Relaxed structures: P63/mcm Ta5N6(10-10) on P63/m Ti3Se4(10-10)

2 cells of Ta5N6(10-10) on 3 of Ti3Se4(10-10), with [1-210] along [1-210]; the film is strained by +2.9% and −4.8% in the plane and +0.6% along its normal. The learned potential PET-MAD placed the film on the substrate, for up to three pairs of terminations. DFT then relaxed up to 6 Å on each side of the interface, with the rest of the substrate held and the rest of the film rigid, and the same atoms of each slab alone.

The strained slab of P63/mcm Ta5N6(10-10) alone (72 N and 60 Ta atoms), relaxed in r2SCAN+rVV10:
132
Lattice="0 9.8573 0 -10.704 0 0 0 0 26.88" pbc="T T F"
N -3.17 0.547 6.744
N -3.17 5.475 6.744
N -6.125 2.063 6.766
N -6.125 6.992 6.766
Ta -1.851 1.968 6.897
Ta -1.851 6.897 6.897
Ta -4.745 1.29 7.786
Ta -4.745 6.219 7.786
Ta -7.1 3.082 8.09
N -8.509 4.601 8.057
Ta -7.1 8.011 8.09
N -8.509 9.53 8.057
N -3.233 2.841 8.205
N -0.474 2.898 8.198
Ta -1.883 4.559 8.201
N -3.233 7.77 8.205
N -0.474 7.827 8.198
Ta -1.883 9.487 8.201
Ta -9.917 1.078 8.262
N -5.737 4.574 8.345
Ta -9.917 6.006 8.262
N -5.737 9.502 8.345
N -8.506 2.06 9.506
N -8.506 6.989 9.506
N -5.842 2.138 9.557
Ta -9.836 3.692 9.587
N -5.842 7.067 9.557
Ta -9.836 8.62 9.587
N -3.222 0.428 9.674
N -0.525 0.427 9.69
Ta -7.185 0.468 9.738
Ta -4.412 3.725 9.698
Ta -7.185 5.396 9.738
N -3.222 5.357 9.674
N -0.525 5.356 9.69
Ta -4.412 8.654 9.698
Ta -1.857 2.068 9.754
Ta -1.857 6.997 9.754
Ta -7.181 2.86 11.174
N -3.211 2.908 11.221
N -0.443 2.941 11.195
N -8.572 4.497 11.173
N -5.8 4.507 11.185
Ta -1.835 4.582 11.21
Ta -7.181 7.789 11.174
N -3.211 7.837 11.221
N -0.443 7.87 11.195
N -8.572 9.426 11.173
N -5.8 9.435 11.185
Ta -1.835 9.511 11.21
Ta -1.835 2.078 12.648
Ta -1.835 7.007 12.648
Ta -7.189 0.436 12.652
N -3.19 0.442 12.717
N -0.479 0.443 12.717
N -8.545 2.075 12.719
N -5.834 2.074 12.721
Ta -9.863 3.728 12.684
Ta -4.511 3.728 12.687
Ta -7.189 5.365 12.652
N -3.19 5.37 12.717
N -0.479 5.371 12.717
N -8.545 7.003 12.719
N -5.834 7.003 12.721
Ta -9.863 8.657 12.684
Ta -4.511 8.656 12.687
Ta -9.862 1.26 14.198
Ta -4.511 1.264 14.195
Ta -7.192 2.901 14.231
N -3.189 2.907 14.161
N -0.479 2.905 14.159
N -8.545 4.537 14.166
N -5.832 4.538 14.163
Ta -1.833 4.544 14.228
Ta -9.862 6.189 14.198
Ta -4.511 6.192 14.195
Ta -7.192 7.83 14.231
N -3.189 7.835 14.161
N -0.479 7.834 14.159
N -8.545 9.466 14.166
N -5.832 9.467 14.163
Ta -1.833 9.472 14.228
Ta -7.183 0.397 15.669
N -3.214 0.481 15.704
N -0.471 0.463 15.699
N -8.547 2.078 15.665
N -5.82 2.052 15.684
Ta -1.837 2.11 15.709
Ta -7.183 5.325 15.669
N -3.214 5.41 15.704
N -0.471 5.391 15.699
N -8.547 7.006 15.665
N -5.82 6.98 15.684
Ta -1.837 7.039 15.709
Ta -7.219 2.921 17.113
Ta -7.219 7.849 17.113
Ta -9.802 1.23 17.158
Ta -4.526 1.315 17.248
N -5.828 4.532 17.213
Ta -1.857 4.5 17.158
N -8.549 4.569 17.191
Ta -9.802 6.159 17.158
Ta -4.526 6.244 17.248
Ta -1.857 9.428 17.158
N -8.549 9.498 17.191
N -5.828 9.46 17.213
N -0.489 2.836 17.326
N -0.489 7.765 17.326
N -3.174 2.882 17.352
N -3.174 7.81 17.352
N -0.405 0.397 18.557
Ta -4.606 3.798 18.607
N -0.405 5.326 18.557
Ta -4.606 8.727 18.607
Ta -7.25 0.44 18.673
N -3.245 0.394 18.736
N -8.614 2.131 18.688
N -3.245 5.323 18.736
Ta -7.25 5.369 18.673
N -8.614 7.06 18.688
Ta -1.779 1.886 18.762
N -5.851 2.048 18.756
Ta -1.779 6.814 18.762
N -5.851 6.976 18.756
Ta -10.127 3.673 19.1
Ta -10.127 8.602 19.1
Ta -7.246 3.001 19.995
Ta -7.246 7.93 19.995
N -0.764 2.85 20.126
N -8.541 4.431 20.13
N -0.764 7.778 20.126
N -8.541 9.36 20.13
